Relaxed surfaces of InOZnN (P3m1)

Miller indices refer to the conventional cell with roughly a = 3.4 Å, c = 5.5 Å. A slab's termination, or an adsorbate's site, needn't be the most stable one. Unless it was free, the lattice is the bulk crystal's, which may come from another functional.

A (11-20) slab (7 In, 7 N, 7 O and 7 Zn atoms), relaxed in r2SCAN:
28
Lattice="5.397 0 0 0 5.9737 0 0 0 24.6867" pbc="T T F"
N 4.639 1.897 6.985
In 5.364 3.794 7.281
O 1.999 3.882 7.534
Zn 2.859 2.174 7.597
In 5.343 1.008 8.788
N 4.679 4.997 8.848
O 2.082 0.989 9.012
Zn 2.705 5.016 8.98
N 4.719 2 10.577
In 5.356 4.006 10.612
Zn 2.739 2.024 10.683
O 2.106 3.997 10.69
O 2.113 1.017 12.343
In 5.354 1.035 12.343
Zn 2.734 5.006 12.343
N 4.713 5.008 12.343
Zn 2.739 2.024 14.003
O 2.106 3.997 13.997
N 4.719 2 14.11
In 5.356 4.006 14.075
O 2.082 0.989 15.675
Zn 2.705 5.016 15.706
N 4.679 4.997 15.839
In 5.343 1.008 15.899
Zn 2.859 2.174 17.089
O 1.999 3.882 17.153
In 5.364 3.794 17.405
N 4.639 1.897 17.702

A (10-10) slab (5 In, 5 N, 5 O and 5 Zn atoms), relaxed in r2SCAN with the first 8 atoms held:
20
Lattice="3.4489 0 0 0 5.397 0 0 0 27.283" pbc="T T F"
Zn 1.724 2.722 11.152
N 1.724 4.697 11.152
O 1.724 2.105 13.144
In 1.724 5.345 13.144
Zn 0 2.722 14.139
N 0 4.697 14.139
O 0 2.105 16.131
In 0 5.345 16.131
In 1.724 0.071 7.273
O 1.724 2.095 7.499
N 0 4.677 8.097
Zn 0 2.706 8.25
O 0 2.1 10.233
In 0 5.36 10.173
Zn 1.724 2.748 17.025
N 1.724 4.716 17.141
O 1.724 2.042 18.952
In 1.724 5.308 19.248
Zn 0 2.829 19.588
N 0 4.622 20.15

A (20-21) slab (16 In, 16 N, 16 O and 16 Zn atoms), relaxed in r2SCAN with the first 24 atoms held:
64
Lattice="6.8978 0 0 1.7245 11.1996 0 0 0 25.8546" pbc="T T F"
In 3.449 4.09 10.913
In 6.898 4.09 10.913
Zn 1.724 1.295 11.173
Zn 5.173 1.295 11.173
O 3.449 6.168 11.488
O 6.898 6.168 11.488
N 1.724 3.199 11.7
N 5.173 3.199 11.7
In 3.449 9.291 12.352
In 6.898 9.291 12.352
Zn 1.724 6.497 12.612
Zn 5.173 6.497 12.612
O 1.724 0.17 12.927
O 5.173 0.17 12.927
N 1.724 8.401 13.139
N 5.173 8.401 13.139
In 1.724 3.293 13.792
In 5.173 3.293 13.792
Zn 3.449 0.499 14.051
Zn 6.898 0.499 14.051
O 1.724 5.371 14.367
O 5.173 5.371 14.367
N 3.449 2.403 14.578
N 6.898 2.403 14.578
O 1.711 2.3 7.463
N 4.547 0.335 7.916
N 5.761 0.372 7.915
In 1.728 4.48 8.11
Zn 6.953 1.975 8.345
In 5.16 5.114 8.308
Zn 3.341 1.924 8.373
N 3.605 3.871 8.774
N 6.741 3.908 8.772
O 1.737 6.494 8.864
O 5.178 7.037 8.856
In 5.22 10.042 9.399
In 1.707 10.166 9.386
Zn 3.344 7.272 9.721
Zn 7.02 7.257 9.737
N 3.426 9.224 10.139
O 3.417 0.888 10.192
O 6.924 0.965 10.189
N 6.95 9.177 10.215
Zn 3.446 5.765 15.338
In 1.766 8.516 15.267
In 5.224 8.57 15.284
Zn 6.864 5.771 15.411
O 1.836 10.555 15.625
O 5.068 10.6 15.66
N 3.503 7.59 16.131
N 6.926 7.61 16.105
Zn 3.428 11.076 16.546
In 3.325 2.302 16.704
In 6.993 2.352 16.696
O 6.885 4.561 17.117
O 3.316 4.668 17.2
N 1.697 1.443 17.637
N 5.157 2.136 17.783
Zn 5.122 4.14 17.911
Zn 1.578 5.429 17.85
In 4.129 7.011 18.105
Zn 5.278 0.301 18.204
In 7.433 7.881 18.208
O 7.151 9.801 18.701

A (10-11) slab (6 In, 6 N, 6 O and 6 Zn atoms), relaxed in r2SCAN with the first 10 atoms held:
24
Lattice="3.4489 0 0 1.7245 6.1684 0 0 0 29.533" pbc="T T F"
N 1.724 1.699 11.91
O 3.449 4.635 12.397
Zn 1.724 4.693 13.566
In 1.724 1.302 13.966
N 3.449 0.253 14.523
O 1.724 3.189 15.01
Zn 3.449 3.246 16.18
In 1.724 6.024 16.579
N 3.449 4.975 17.136
O 3.449 1.743 17.623
O 3.776 5.713 7.843
In 1.871 4.454 8.537
Zn 2.801 1.121 8.605
N 3.314 2.941 9.04
O 1.762 5.904 10.122
Zn 3.472 6.092 11.053
In 3.451 2.754 11.214
Zn 1.724 1.873 18.7
In 3.449 4.494 19.18
N 1.724 3.515 19.883
O 1.724 0.297 20.064
Zn 3.449 0.626 20.99
In 1.724 2.799 21.921
N 3.449 1.842 22.466
